Relaxed structures: amorphous W71Ti16Pd13

A learned potential made each cell by melting and quenching, and DFT then relaxed it at 0 K.

A cell of the glass, with its volume free (13 Pd, 16 Ti and 71 W atoms), relaxed in r2SCAN:
100
Lattice="11.7914 0 0 0 11.7914 0 0 0 11.7914" pbc="T T T"
Ti 11.385 4.517 0.168
Pd 1.486 9.28 0.216
W 6.266 6.327 0.305
W 10.538 8.375 0.416
W 8.551 4.064 0.679
W 4.182 10.393 0.938
Ti 2.118 0.312 1.002
Ti 4.975 1.333 0.96
Ti 3.627 7.749 0.986
W 6.226 8.858 1.428
W 7.604 1.525 1.466
W 0.897 7.031 1.522
W 3.511 5.237 1.579
Ti 11.549 10.584 1.716
Pd 0.432 2.463 1.82
W 8.228 7.316 1.866
W 10.071 1.083 1.996
W 8.669 10.406 1.984
W 5.986 4.076 2.068
W 10.254 5.769 2.311
W 3.166 2.763 2.419
W 6.261 11.242 2.64
W 0.988 4.863 2.842
W 5.584 6.623 2.948
Ti 2.048 9.456 2.941
W 3.778 0.059 3.131
W 10.267 8.543 3.09
Pd 8.512 3.59 3.288
W 1.087 0.384 3.605
W 5.794 2.141 3.732
W 4.585 9.187 3.668
W 2.9 6.883 3.755
W 8.074 0.709 4.061
Ti 7.419 8.939 4.083
W 0.25 7.232 4.425
Ti 10.181 11.018 4.409
W 10.402 1.952 4.477
W 3.591 4.437 4.522
W 8.574 6.474 4.545
W 1.037 2.908 4.586
W 10.473 4.59 4.822
W 6.551 4.67 4.892
W 3.239 1.685 5.07
W 0.588 9.818 5.243
Ti 5.659 0.163 5.404
W 5.243 6.882 5.44
W 3.034 10.883 5.601
W 9.982 8.444 5.734
W 1.109 5.283 5.814
W 7.834 2.613 5.922
W 2.789 8.367 6.108
W 0.466 0.652 6.205
Pd 5.684 9.498 6.154
W 4.963 3.231 6.411
Ti 8.132 10.165 6.644
W 9.366 0.733 6.748
W 7.555 7.442 6.853
W 10.945 3.215 7.066
W 3.21 5.789 7.147
W 10.456 6.228 7.094
Ti 1.971 3.022 7.182
Ti 8.274 4.801 7.262
W 0.543 8.014 7.499
Pd 10.71 10.33 7.46
Pd 3.935 1.015 7.57
Pd 5.813 5.286 7.81
W 1.619 10.552 7.911
W 4.84 7.721 7.963
Ti 6.601 0.345 8.199
W 4.295 10.285 8.253
W 1.047 5.373 8.577
W 11.354 1.013 8.655
W 8.865 2.443 8.693
W 6.071 2.769 8.667
W 9.508 8.118 8.768
W 6.784 9.56 8.871
Ti 3.493 3.577 9.263
W 2.486 8.027 9.305
Ti 8.927 11.261 9.286
W 10.124 4.804 9.4
Pd 2.06 1.156 9.459
W 7.087 6.969 9.491
Pd 0.464 3.196 9.838
Ti 11.755 9.96 9.919
Pd 7.386 4.497 10.069
W 4.406 6.125 10.205
W 11.714 7.059 10.228
Pd 4.591 0.952 10.263
W 2.868 10.573 10.311
W 5.086 8.771 10.632
W 7.195 1.748 10.736
W 9.819 2.233 11.107
W 2.061 5.502 11.181
W 9.133 6.347 11.292
W 8.062 8.854 11.262
Pd 0.177 0.739 11.36
W 4.952 3.671 11.46
W 6.645 11.054 11.494
Pd 9.718 11.194 11.547
W 2.354 2.922 11.716

A cell of the glass, with its volume free (13 Pd, 16 Ti and 71 W atoms), relaxed in r2SCAN:
100
Lattice="11.7721 0 0 0 11.7721 0 0 0 11.7721" pbc="T T T"
W 1.255 1.601 0.045
W 0.21 10.623 0.225
W 9.896 8.683 0.253
W 5.636 2.96 0.438
W 2.86 8.815 0.424
W 0.367 6.887 0.572
W 7.252 10.237 0.577
W 10.599 1.294 1.007
W 1.668 4.457 0.98
W 2.885 11.367 1.029
W 9.474 6.109 1.29
W 7.972 1.218 1.403
W 5.391 0.598 1.481
Pd 6.947 5.59 1.774
W 4.172 4.714 1.93
W 5.034 9.766 1.921
Ti 2.985 2.252 1.977
W 4.666 7.207 2.237
Pd 0.644 9.222 2.243
Ti 9.696 10.563 2.152
W 9.404 3.605 2.453
Ti 7.566 8.035 2.47
W 0.26 2.722 2.645
Ti 1.938 6.875 2.553
W 11.473 5.341 2.718
W 0.947 0.257 2.858
W 6.857 3.286 2.962
Pd 7.169 10.78 3.129
W 10.593 7.794 3.207
W 2.942 9.341 3.439
W 9.364 1.181 3.642
W 3.729 0.06 3.672
Ti 2.082 4.515 3.994
W 4.424 3.003 4.095
W 6.433 1.137 4.244
Ti 8.711 5.812 4.217
W 11.09 10.473 4.324
W 5.856 5.762 4.391
W 5.655 8.736 4.459
W 3.336 6.83 4.701
Ti 8.559 9.868 4.809
W 10.962 3.77 4.934
Ti 2.03 2.206 5.04
W 11.419 1.118 5.208
W 0.134 6.208 5.217
W 8.38 3.201 5.261
W 1.057 8.593 5.321
W 1.826 11.153 5.554
Pd 9.984 8.044 5.822
W 7.368 7.523 5.97
W 6.044 11.025 6.024
W 4.06 0.987 6.121
Ti 3.653 9.275 6.191
Pd 8.418 0.694 6.269
W 4.1 4.325 6.342
W 6.122 2.57 6.509
W 6.833 5.132 6.8
Ti 9.633 5.299 6.793
Pd 4.848 7.08 6.825
Ti 10.905 10.74 7.031
W 0.815 4.207 7.151
W 2.201 6.512 7.284
Pd 8.369 9.92 7.348
Ti 10.643 2.225 7.517
W 1.388 0.972 7.658
W 11.584 7.267 7.832
W 1.393 9.545 7.855
Ti 5.724 9.381 7.997
W 3.473 2.543 8.225
Pd 8.163 2.79 8.231
W 3.671 11.193 8.207
W 6.113 0.534 8.397
Pd 8.912 7.548 8.372
W 8.908 0.257 8.831
Pd 4.037 5.531 8.956
Pd 6.283 7.218 9.05
W 10.455 4.467 9.1
W 3.611 8.42 9.235
Ti 5.787 3.4 9.341
Pd 7.926 5.193 9.335
W 1.003 2.887 9.543
W 10.628 9.51 9.488
W 11.537 0.309 9.639
W 1.279 5.495 9.761
Ti 7.743 9.634 9.872
W 1.151 8.133 10.154
W 2.041 10.828 10.194
W 9.892 2.181 10.391
W 10.379 6.643 10.436
W 3.963 1.267 10.683
W 6.978 0.996 10.769
W 4.896 10.621 10.82
W 3.404 3.761 10.904
Pd 5.744 5.402 11.152
W 7.877 7.188 11.256
W 9.361 11.307 11.305
W 5.422 8.155 11.459
Ti 8.225 3.9 11.562
W 3.195 6.375 11.574
W 11.082 4.126 11.765

A cell of the glass, with its volume free (13 Pd, 16 Ti and 71 W atoms), relaxed in r2SCAN:
100
Lattice="11.7692 0 0 0 11.7692 0 0 0 11.7692" pbc="T T T"
W 8.191 4.13 0.03
W 8.498 8.875 0.172
W 3.176 9.896 0.19
Pd 2.566 5.31 0.544
W 6.563 2.255 0.676
W 5.347 4.877 0.674
W 5.934 9.342 0.737
Pd 10.162 10.879 0.748
W 0.024 5.576 0.809
W 4.15 7.387 0.782
Pd 10.897 3.162 0.918
W 5.014 0.071 1.244
Pd 2.275 0.511 1.526
W 7.534 6.694 1.492
Pd 1.594 3.17 1.774
W 1.424 7.653 1.775
W 0.62 10.07 1.898
Ti 8.012 11.578 2.05
W 8.738 2.498 2.274
Ti 11.316 0.887 2.413
W 4.348 2.482 2.37
W 9.527 5.059 2.453
W 10.4 7.669 2.466
W 3.288 9.713 2.744
W 6.679 4.393 2.843
Pd 7.981 9.069 2.836
W 3.866 4.982 2.924
W 5.534 7.335 2.939
Ti 0.926 5.428 3.379
W 5.675 10.404 3.48
Ti 6.638 1.397 3.696
W 10.89 3.18 3.891
W 10.338 10.208 3.937
W 3.905 0.484 4.086
Ti 1.927 2.343 4.054
Ti 8.046 6.843 4.125
W 0.803 8.573 4.114
W 3.247 7.248 4.165
Pd 1.43 11.368 4.179
W 9.472 1.083 4.476
W 8.237 3.865 4.802
W 5.016 3.067 4.916
W 10.497 5.772 4.947
W 7.916 10.704 5.048
W 5.787 5.739 5.297
W 3.018 4.866 5.365
Pd 5.839 8.456 5.422
Ti 3.222 9.664 5.565
W 1.161 6.794 5.916
W 10.171 8.349 5.884
W 11.667 1.083 5.953
Pd 0.555 3.918 5.961
Ti 5.531 11.604 6.13
W 0.649 10.022 6.382
W 7.961 1.496 6.514
W 2.86 2.413 6.463
W 8.369 6.242 6.622
W 9.922 10.886 6.861
W 9.825 3.471 7.006
Ti 3.801 7.156 7.02
W 7.788 9.035 7.133
W 7 3.986 7.17
W 2.924 0.057 7.536
W 4.496 4.585 7.542
Pd 5.44 1.92 7.566
W 10.908 5.91 7.555
W 5.052 9.462 7.773
Ti 1.762 4.76 8.052
W 6.262 6.683 8.187
W 0.753 2.246 8.276
W 7.333 11.471 8.289
Pd 1.709 7.338 8.387
W 0.442 11.477 8.549
W 9.932 1.18 8.606
Pd 11.312 8.832 8.619
W 2.601 9.727 8.892
Ti 3.379 2.722 9.032
W 8.564 5.18 9.121
Ti 9.129 7.746 9.157
W 7.902 2.488 9.334
W 7.022 9.203 9.75
W 10.603 3.688 9.929
Ti 5.949 4.067 9.885
Ti 9.734 10.555 9.889
Ti 3.658 5.552 10.005
Ti 0.067 6.121 9.999
W 4.507 8.113 9.981
W 5.438 1.378 10.085
W 4.84 10.768 10.107
W 2.614 0.555 10.461
W 1.267 3.463 10.682
W 6.707 6.705 10.806
W 0.02 1.079 10.968
Pd 1.909 7.703 10.959
W 0.729 10.322 10.97
W 7.283 11.575 11.173
W 9.24 1.488 11.445
W 9.532 6.286 11.537
W 3.763 2.814 11.641
W 11.026 8.303 11.59

A cell of the glass, with its volume free (13 Pd, 16 Ti and 71 W atoms), relaxed in r2SCAN:
100
Lattice="11.7695 0 0 0 11.7695 0 0 0 11.7695" pbc="T T T"
W 2.004 5.457 0.006
W 6.122 2.945 0.088
Ti 7.701 9.915 0.074
W 8.833 6.723 0.388
W 10.179 11.149 0.359
W 5.344 0.424 0.603
Ti 8.085 1.068 0.576
W 3.065 2.421 0.742
Pd 6.185 7.495 0.835
Ti 2.836 10.78 0.805
Ti 9.142 3.813 0.991
W 4.634 4.973 1.018
W 0.512 3.131 1.335
W 10.257 8.466 1.446
W 11.378 5.663 1.526
W 1.218 7.918 1.478
Ti 3.803 7.504 1.661
W 0.999 0.56 1.762
Pd 7.141 5.15 2.055
W 5.388 10.153 2.103
Ti 10.373 1.216 2.577
Pd 7.559 2.511 2.646
Pd 2.338 5.039 2.57
Pd 4.925 2.88 2.684
Ti 7.572 8.292 2.694
W 8.844 10.689 2.653
W 11.744 10.031 2.752
Ti 3.827 0.626 3.008
W 9.314 6.237 3.106
W 2.73 9.492 3.406
Pd 2.039 2.497 3.499
Pd 10.354 3.676 3.504
Ti 6.642 0.224 3.631
W 0.163 7.088 3.67
W 5.186 5.491 3.801
Ti 5.212 8.49 4.185
W 2.742 6.962 4.259
W 1.529 11.555 4.346
W 9.694 8.637 4.411
W 7.938 4.25 4.735
Ti 0.66 4.495 4.675
W 8.786 1.596 4.871
W 10.627 11.193 4.863
W 4.72 10.912 5.107
W 5.867 2.167 5.167
W 3.384 4.278 5.264
W 7.164 6.84 5.257
W 0.522 8.863 5.488
W 7.935 10.236 5.49
Ti 0.25 1.702 5.612
W 10.289 6.235 5.579
Pd 3.085 1.485 5.763
W 4.498 6.874 6.165
W 10.192 3.366 6.255
W 3.043 9.204 6.266
Ti 5.817 4.397 6.391
W 1.566 6.509 6.611
W 6.701 0.305 6.943
W 5.893 9.262 6.976
W 0.977 11.103 6.974
W 9.704 0.478 7.131
W 1.578 3.726 7.184
W 10.383 9.674 7.201
W 7.871 2.529 7.34
W 8.447 5.12 7.264
W 8.358 7.988 7.356
W 4.082 11.576 7.704
Pd 4.374 2.53 7.842
W 10.918 7.237 7.907
Pd 3.778 5.233 8.028
W 6.243 6.602 8.146
W 11.187 4.763 8.241
W 1.837 1.33 8.3
W 8.17 10.314 8.537
W 0.984 8.803 8.608
W 11.161 2.185 8.698
Ti 3.988 8.3 8.657
Pd 6.305 4.091 8.923
W 1.682 6.023 9.258
W 11.288 11.275 9.344
W 5.722 10.689 9.549
W 6.345 1.454 9.643
W 8.95 6.104 9.632
W 2.54 10.577 9.553
W 8.801 0.7 9.775
W 8.681 3.371 9.954
W 6.903 8.174 9.985
W 9.774 8.885 10.024
W 1.548 3.358 10.1
W 3.811 1.153 10.311
Ti 4.144 3.919 10.338
Pd 4.499 6.558 10.507
Ti 11.513 7.127 10.833
W 11.086 4.537 10.913
Pd 2.404 8.106 10.934
W 1.211 0.823 10.964
W 6.86 5.399 11.099
W 4.698 9.323 11.392
W 0.474 9.79 11.373
W 10.682 1.888 11.457

A cell of the glass, with its volume free (13 Pd, 16 Ti and 71 W atoms), relaxed in r2SCAN:
100
Lattice="11.752 0 0 0 11.752 0 0 0 11.752" pbc="T T T"
W 0.498 6.077 0.02
W 10.033 7.802 0.058
W 5.747 7.987 0.08
W 10.895 10.228 0.08
W 6.622 0.89 0.214
W 11.429 0.895 0.354
W 7.807 9.649 0.435
W 11.579 3.478 0.503
W 9.031 2.39 0.602
W 2.58 4.176 0.92
W 6.692 3.856 1
W 5.147 10.528 1.208
W 7.756 6.582 1.291
W 4.413 2.124 1.369
W 4.833 5.82 1.462
W 3.352 8.321 1.563
W 2.342 10.953 1.611
W 9.106 11.718 1.569
W 0.402 8.508 1.978
W 10.612 6.275 2.186
W 9.261 9.111 2.387
W 1.748 1.698 2.456
Pd 2.005 6.241 2.517
W 8.999 4.186 2.638
W 10.52 1.982 2.808
W 6.295 8.171 2.805
W 11.665 11.118 2.821
W 7.135 2.016 2.944
Ti 0.535 4.093 2.861
W 7.012 10.952 2.966
W 3.995 3.879 3.318
W 4.749 0.88 3.541
Ti 6.399 5.071 3.593
Pd 4.164 9.854 3.639
W 8.667 6.747 3.848
W 4.136 6.865 4.033
W 1.714 8.917 4.197
W 9.569 11.548 4.325
Ti 10.642 8.843 4.423
W 2.299 11.696 4.374
W 0.245 6.685 4.528
W 10.399 4.553 4.799
W 0.109 1.858 5.006
W 1.722 4.614 4.999
Pd 8.06 9.269 4.954
Pd 8.935 2.341 5.063
W 3.051 2.413 5.276
W 6.527 7.086 5.312
Pd 7.035 0.386 5.361
Ti 5.96 2.673 5.537
Ti 5.667 9.831 5.518
W 0.159 10.886 5.665
W 7.875 4.684 6.029
W 4.498 4.858 6.065
Pd 4.425 0.376 6.312
Ti 2.408 6.744 6.425
Ti 2.685 9.987 6.443
Ti 9.258 6.992 6.528
Pd 4.495 7.859 6.781
W 0.285 8.292 6.789
W 9.835 9.683 6.932
Ti 1.523 0.979 7.035
W 11.46 5.623 7.061
W 10.773 3.062 7.183
W 1.701 3.938 7.502
W 10.417 0.477 7.595
W 7.757 11.227 7.646
W 8.213 2.119 7.702
W 6.534 6.213 7.782
W 7.341 8.681 7.777
Pd 5.076 10.173 8.025
W 3.751 2.475 8.072
W 6.053 3.729 8.173
W 8.733 4.83 8.565
W 0.273 10.336 8.597
Ti 3.89 5.453 8.705
Pd 2.977 11.542 8.66
W 2.482 8.656 8.776
W 5.953 1.057 8.917
W 1.425 6.403 9.062
Ti 10.559 7.245 9.239
Pd 0.739 1.64 9.343
Pd 5.122 7.814 9.352
Pd 11.272 4.639 9.608
W 9.466 9.675 9.593
Ti 10.184 2.433 9.844
W 7.928 7.439 10.119
Ti 6.473 10.267 10.13
W 8.625 0.29 10.241
W 2.042 3.961 10.191
W 7.532 2.948 10.282
W 6.33 5.45 10.55
Ti 4.678 3.267 10.683
Ti 1.605 11.164 10.685
W 4.324 0.439 10.88
W 3.746 9.556 10.947
W 3.324 6.463 11.171
W 1.199 8.526 11.17
Ti 9.244 5.062 11.35
Pd 2.18 1.758 11.569
